Relaxed structures: amorphous C67B28Si5 at 2.778 g/cm³

A learned potential made each cell by melting and quenching, and DFT then relaxed it at 0 K.

A cell of the glass, at a fixed density (28 B, 67 C and 5 Si atoms), relaxed in r2SCAN+rVV10:
100
Lattice="9.069 0 0 0 9.069 0 0 0 9.069" pbc="T T T"
B 7.478 4.115 0.003
B 0.16 8.612 0.097
C 0.093 3.942 0.359
C 0.716 6.257 0.536
C 4.482 2.168 0.57
C 8.284 2.796 0.642
B 4.104 3.643 0.628
C 6.298 5.031 0.592
Si 6.361 8.942 0.552
C 3.091 7.809 0.718
C 3.608 6.481 0.812
Si 2.78 1.411 1.118
C 6.697 7.205 1.12
C 0.273 5.082 1.189
C 0.313 7.534 1.22
C 6.537 1.204 1.84
C 3.163 3.996 1.781
B 5.937 5.999 1.765
C 2.598 8.654 1.845
B 5.307 2.12 1.876
B 7.553 2.43 1.886
B 2.96 5.537 1.868
B 7.988 7.541 1.879
C 1.128 8.451 2.071
C 2.577 2.708 2.384
C 9.001 5.213 2.589
B 4.458 4.347 2.719
C 4.889 5.808 2.818
C 0.331 0.082 2.947
C 2.2 6.124 3.042
C 6.687 0.392 3.083
B 3.551 8.441 3.086
C 7.975 8.537 3.099
C 5.028 3.006 3.204
C 7.403 3.319 3.153
B 3.761 2.097 3.324
C 7.91 4.6 3.334
C 0.853 5.921 3.377
B 5.249 8.675 3.425
B 1.778 2.368 3.644
C 0.867 1.081 3.848
B 4.473 6.932 3.836
C 3.894 0.651 3.954
C 6.28 2.938 4.088
C 2.904 6.712 4.079
B 6.372 1.356 4.473
C 7.22 5.372 4.52
C 7.794 8.066 4.546
B 6.726 6.869 4.684
C 5.088 0.43 4.783
C 0.689 6.266 4.768
C 1.808 2.973 5.025
C 0.189 1.238 5.083
B 8.695 5.151 5.088
Si 2.348 0.443 5.219
B 6.373 4.126 5.198
B 7.968 0.412 5.276
C 2.074 6.647 5.299
C 5.273 7.069 5.318
B 8.629 7.133 5.393
C 2.673 3.976 5.546
B 8.727 3.649 5.72
C 0.667 2.441 5.801
C 3.965 3.644 5.893
C 5.108 8.488 5.856
C 6.921 1.035 6.119
B 2.141 5.282 6.15
C 5.114 4.567 6.183
C 2.055 7.846 6.211
C 4.934 6.058 6.346
C 4.263 2.377 6.443
C 7.396 3.513 6.358
C 3.374 1.205 6.65
C 6.894 2.222 6.866
C 8.382 7.232 6.921
B 6.196 8.926 6.888
C 4.177 8.96 7
C 0.66 2.481 7.337
B 3.825 6.425 7.336
B 0.89 7.589 7.35
C 3.192 7.826 7.279
C 5.436 2.569 7.379
C 7.538 8.334 7.406
C 7.133 4.431 7.516
C 1.464 5.118 7.525
C 5.586 4.088 7.559
B 7.584 6.007 7.67
B 5.515 6.406 7.892
Si 2.005 1.439 8
B 0.848 3.863 8.08
C 5.233 0.294 8.174
Si 8.184 1.813 8.185
C 1.114 6.267 8.246
C 1.359 8.866 8.342
C 5.097 1.68 8.469
C 7.902 0.021 8.579
C 2.611 8.169 8.568
C 4.214 5.929 8.716
C 4.97 4.618 8.864
C 6.753 6.365 8.903

A cell of the glass, at a fixed density (28 B, 67 C and 5 Si atoms), relaxed in r2SCAN+rVV10:
100
Lattice="9.069 0 0 0 9.069 0 0 0 9.069" pbc="T T T"
C 5.282 1.66 0.128
C 7.178 5.206 0.097
C 6.589 7.505 0.117
C 7.852 2.24 0.343
C 7.952 8.107 0.287
C 6.084 4.441 0.502
B 8.957 6.951 0.666
B 1.597 0.386 0.77
C 0.987 3.282 0.775
C 4.132 1 0.901
C 2.734 1.502 0.93
B 6.56 1.638 0.872
C 8.376 5.528 0.897
C 1.442 6.944 0.884
C 3.974 5.516 1.142
C 8.966 2.302 1.245
C 2.327 2.8 1.32
C 2.191 8.097 1.306
B 4.346 6.967 1.379
C 0.503 4.648 1.455
C 5.874 7.057 1.473
C 1.627 5.628 1.593
C 0.435 0.91 1.713
B 5.55 5.442 1.729
Si 8.069 8.959 1.859
C 2.89 5.013 1.998
C 3.414 8.026 2.057
C 4.294 0.264 2.245
C 6.678 1.042 2.228
C 3.112 3.57 2.197
B 2.367 1.665 2.705
C 5.695 0.082 2.803
Si 7.853 5.74 2.826
C 6.208 7.767 2.801
B 8.427 2.896 2.865
C 6.853 2.321 3.039
C 0.081 4.345 2.962
C 1.038 1.033 3.085
B 4.032 2.768 3.121
C 2.12 5.848 3.068
C 7.748 7.674 3.123
C 3.739 1.229 3.233
C 6.125 5.005 3.25
B 3.007 7.081 3.279
B 5.912 3.504 3.408
C 0.072 1.868 3.816
B 1.227 4.846 3.932
B 0.897 8.86 4.108
B 5.492 7.335 4.306
C 8.389 8.564 4.301
B 5.686 0.43 4.506
C 6.776 1.659 4.476
C 5.755 5.764 4.532
C 3.856 7.415 4.506
C 8.116 1.059 4.56
C 4.599 3.181 4.555
C 4.058 0.779 4.653
B 4.216 6.009 4.89
C 0.177 1.857 5.299
B 6.046 2.76 5.269
C 3.362 8.613 5.291
C 1.821 8.701 5.313
C 4.384 1.986 5.422
Si 3.394 4.276 5.398
B 1.399 4.12 5.492
C 6.11 8.297 5.506
B 7.641 8.244 5.593
B 1.337 1.047 5.835
C 0.121 3.193 5.981
C 8.088 4.207 6.035
B 5.975 5.322 5.992
C 6.657 3.868 6.272
B 0.991 7.82 6.332
C 8.572 5.434 6.398
B 1.062 5.535 6.36
C 3.869 8.358 6.716
C 5.401 7.94 6.806
C 8.561 7.957 6.77
B 4.399 1.934 6.927
C 1.822 6.688 7.008
B 7.932 6.592 7.125
C 5.611 6.342 7.177
C 3.178 7.15 7.429
C 3.832 0.628 7.505
C 0.031 3.032 7.486
C 6.617 2.988 7.454
Si 2.482 4.319 7.534
Si 2.058 1.325 7.622
B 4.212 6.054 7.788
C 5.259 2.7 8.052
C 7.855 2.679 8.075
C 6.818 6.308 8.205
B 8.761 8.595 8.154
C 1.178 3.194 8.301
B 1.833 7.551 8.345
B 5.65 8.396 8.319
C 1.156 9.021 8.363
C 4.589 0.332 8.74
C 5.041 3.987 8.771
C 3.868 4.861 8.795

A cell of the glass, at a fixed density (28 B, 67 C and 5 Si atoms), relaxed in r2SCAN+rVV10:
100
Lattice="9.069 0 0 0 9.069 0 0 0 9.069" pbc="T T T"
C 1.439 0.657 0.093
C 5.462 6.004 0.055
B 4.133 0.907 0.219
C 4.968 8.649 0.211
Si 6.868 8.991 0.202
C 0.27 1.704 0.328
C 0.992 3.016 0.35
B 3.923 6.018 0.398
C 4.641 2.367 0.752
C 7.867 6.415 0.861
C 6.411 6.054 1.126
B 7.821 3.955 1.289
C 1.261 5.603 1.305
C 7.983 7.914 1.389
C 1.73 3.121 1.481
B 1.775 0.443 1.612
B 4.396 8.146 1.634
C 8.732 5.405 1.666
C 3.523 6.773 1.69
C 0.023 1.294 1.821
B 0.149 8.703 1.88
C 1.958 4.439 1.952
B 5.435 2.634 2.068
C 1.994 6.754 2.17
C 1.503 1.906 2.338
C 7.012 3.047 2.307
C 5.996 5.787 2.428
C 1.563 8.2 2.479
C 7.914 1.808 2.655
B 4.516 6.176 2.744
B 8.042 7.474 2.915
C 4.73 8.882 3.03
C 8.43 5.928 3.092
C 2.302 4.672 3.226
B 5.732 0.996 3.367
C 6.975 5.481 3.487
C 4.89 2.347 3.644
C 1.875 6.09 3.613
C 7.192 0.745 3.699
C 1.369 2.309 3.701
B 6.781 3.871 3.703
B 3.391 0.36 3.794
C 2.132 8.485 3.928
C 5.093 7.793 3.966
C 8.156 1.802 4.108
C 1.848 3.611 4.121
C 7.571 8.417 4.095
C 5.322 3.56 4.215
C 0.434 5.773 4.184
C 4.178 6.702 4.253
C 3.757 1.704 4.443
C 2.678 7.071 4.522
C 6.344 7.669 4.634
C 0.518 1.486 4.664
C 7.6 3.03 4.816
C 0.832 4.411 4.876
B 6.523 6.025 4.911
B 8.85 8.114 4.931
C 1.06 9.056 4.952
B 2.784 2.772 5.131
C 4.586 4.277 5.207
C 4.89 5.778 5.251
C 8.984 6.652 5.407
C 8.824 3.592 5.46
C 0.41 2.267 5.979
C 7.719 5.883 6.003
B 6.966 2.438 6.142
Si 4.464 1.166 6.189
C 1.301 4.828 6.25
B 2.552 7.397 6.175
C 1.849 8.841 6.319
C 1.849 2.445 6.446
Si 5.819 8.378 6.355
C 8.489 4.62 6.487
B 4.431 3.669 6.649
B 0.792 6.169 6.605
B 4.728 6.271 6.741
C 8.246 1.715 6.844
C 5.578 2.562 6.856
B 8.118 0.254 7.011
B 2.616 1.103 6.991
C 1.86 3.772 7.178
C 7.246 6.458 7.349
C 3.382 6.681 7.42
B 7.42 8.04 7.554
C 3.244 4.007 7.817
C 5.855 6.094 7.791
B 8.486 4.109 7.916
Si 0.966 8.388 7.9
B 4.609 7.588 8.046
C 0.712 6.578 8.105
C 0.905 4.049 8.409
C 2.982 5.455 8.399
B 8.044 1.892 8.514
B 8.275 6.497 8.461
C 2.773 1.245 8.619
Si 5.993 2.62 8.621
C 7.509 3.533 8.903
C 1.481 5.5 8.862
B 3.283 2.777 8.965

A cell of the glass, at a fixed density (28 B, 67 C and 5 Si atoms), relaxed in r2SCAN+rVV10:
100
Lattice="9.069 0 0 0 9.069 0 0 0 9.069" pbc="T T T"
C 1.757 4.902 0.144
C 2.749 8.074 0.122
Si 5.928 4.552 0.274
B 6.154 0.96 0.384
B 2.472 2.259 0.396
C 8.265 5.139 0.434
C 6.809 7.329 0.465
C 4.581 6.004 0.666
C 7.007 8.766 0.704
C 4.434 0.8 0.934
C 8.805 1.423 0.906
C 8.282 0.027 1.086
B 7.569 2.385 1.121
B 5.017 2.22 1.203
B 8.089 6.597 1.242
C 0.16 7.95 1.176
C 7.508 3.994 1.255
C 5.6 6.918 1.299
C 2.36 4.894 1.469
C 2.627 8.173 1.526
C 3.682 5.338 1.619
C 1.976 2.466 1.877
C 1.319 8.282 2.038
C 6.554 1.657 2.064
B 0.493 2.089 2.065
B 3.96 8.946 2.159
C 5.399 8.031 2.438
B 6.694 0.089 2.471
C 2.13 3.851 2.565
B 6.193 6.405 2.635
C 5.611 2.627 2.694
B 2.334 1.247 2.773
C 7.765 4 2.798
C 4.203 4.865 2.827
C 7.726 6.502 3.005
C 1.169 0.193 3.127
C 8.918 3.006 3.253
C 8.318 5.267 3.281
C 6.34 3.827 3.415
C 3.312 4.025 3.422
C 5.514 5.154 3.354
C 3.561 0.788 3.526
B 8.929 0.639 3.726
C 1.028 3.886 3.658
C 7.683 8.834 3.719
C 0.485 5.203 3.866
C 8.192 7.514 3.92
Si 4.559 2.095 4.076
Si 4.787 7.716 4.216
C 8.691 2.044 4.421
B 2.422 0.125 4.456
C 5.29 5.895 4.638
C 1.101 6.241 4.553
C 2.998 7.755 4.642
C 3.109 3.626 4.759
C 6.42 3.462 4.891
C 2.52 6.407 4.861
C 0.196 7.29 4.867
C 1.66 3.374 4.969
B 7.229 2.172 5.119
B 0.985 2.012 5.345
Si 7.003 0.2 5.43
B 3.867 5.747 5.566
C 6.237 5.901 5.638
C 5.571 8.372 5.748
C 1.944 0.938 5.798
B 4.994 3.158 5.767
B 6.984 4.592 5.824
C 3.744 4.212 5.923
B 8.467 1.904 6.092
C 0.435 8.021 6.1
B 2.908 7.305 6.206
C 1.383 3.985 6.366
C 8.372 8.8 6.602
B 4.372 8.397 6.655
B 5.876 6.99 6.75
C 2.631 4.271 6.914
C 1.653 7.758 6.887
C 4.204 6.739 7.021
C 2.451 1.059 7.099
C 7.694 4.314 7.165
B 7.491 2.71 7.252
B 0.205 4.366 7.29
C 3.85 0.613 7.394
Si 5.128 2.032 7.399
B 8.313 1.033 7.599
B 8.235 7.693 7.771
C 6.953 6.834 8.001
C 6.822 1.529 8.05
C 2.868 4.796 8.228
C 1.713 1.496 8.333
C 7.228 5.303 8.289
B 3.887 6.026 8.335
C 1.641 7.778 8.319
C 0.367 1.347 8.6
B 3.784 0.123 8.84
C 0.474 4.805 8.767
C 0.371 7.712 8.821
B 3.454 3.444 8.878
C 4.913 3.134 8.954

A cell of the glass, at a fixed density (28 B, 67 C and 5 Si atoms), relaxed in r2SCAN+rVV10:
100
Lattice="9.069 0 0 0 9.069 0 0 0 9.069" pbc="T T T"
C 3.322 1.748 0.029
B 4.737 2.56 0.02
C 1.689 3.648 0.126
Si 6.76 6.251 0.129
B 8.708 2.149 0.169
B 3.953 4.7 0.295
C 0.339 3.552 0.416
B 3.603 7.501 0.455
B 8.644 6.626 0.639
C 2.016 7.234 0.633
C 2.472 4.716 0.747
B 6.548 4.261 0.783
C 5.044 3.813 0.993
C 1.222 8.573 1.059
C 8.853 8.072 1.339
C 1.712 5.907 1.37
C 2.963 1.458 1.452
C 4.422 6.729 1.508
B 7.837 0.102 1.626
C 9.035 4.173 1.69
C 0.243 5.642 1.678
C 6.356 8.649 1.722
C 8.304 1.611 1.781
B 1.642 0.809 1.86
C 7.572 4.048 2.058
B 5.832 7.185 2.057
C 7.33 2.623 2.303
B 4.88 2.914 2.28
C 2.589 5.144 2.307
C 3.883 5.833 2.449
C 3.66 1.991 2.484
C 0.517 1.773 2.642
C 0.774 3.374 2.763
B 8.824 7.721 2.899
C 6.164 2.289 2.984
C 8.901 6.181 3.027
C 2.061 4.053 3.215
Si 5.841 0.49 3.264
B 7.299 5.182 3.326
C 6.082 6.359 3.46
C 4.681 5.691 3.683
B 3.164 1.497 3.947
C 0.448 1.034 4.044
B 3.164 3.385 4.141
C 0.707 4.112 4.066
C 8.784 8.671 4.095
C 4.261 0.216 4.222
C 1.886 0.67 4.187
C 0.27 5.493 4.155
C 4.597 4.241 4.252
B 5.899 3.262 4.364
C 3.428 8.071 4.42
C 7.056 4.364 4.644
C 2.091 8.418 4.621
B 7.272 8.597 4.577
C 3.994 6.682 4.761
C 6.316 7.287 4.766
B 0.695 7.903 5.204
C 0.02 1.905 5.324
C 0.726 3.317 5.349
C 0.493 6.215 5.432
B 4.408 1.122 5.523
Si 7.244 1.306 5.519
B 3.702 4.292 5.535
C 5.076 7.372 5.536
C 5.634 2.128 5.579
B 2.263 3.087 5.662
C 3.203 5.781 5.69
C 7.434 4.632 5.973
C 1.788 6.017 6.056
B 6.967 6.761 6.262
B 8.984 4.091 6.441
B 8.485 6.143 6.585
C 0.471 8.667 6.59
B 0.408 1.137 6.688
B 5.44 3.102 6.719
C 3.513 1.21 6.824
C 2.864 2.584 7.014
C 6.535 4.168 7.046
C 4.019 3.603 7.068
Si 7.652 8.609 7.083
C 3.541 6.133 7.176
B 4.647 7.364 7.209
C 2.092 6.292 7.342
B 5.573 5.239 7.517
C 6.061 6.671 7.553
C 1.014 8.269 7.838
C 4.145 4.92 7.852
C 3.606 0.638 8.063
B 8.857 4.429 8.116
C 0.835 1.513 8.235
C 8.898 6.063 8.176
C 2.133 2.474 8.348
C 7.29 3.97 8.33
C 1.3 6.958 8.331
C 4.3 8.461 8.421
C 6.057 1.846 8.73
C 7.247 2.506 8.716
C 1.144 0.172 8.757
Si 6.003 0.043 8.94
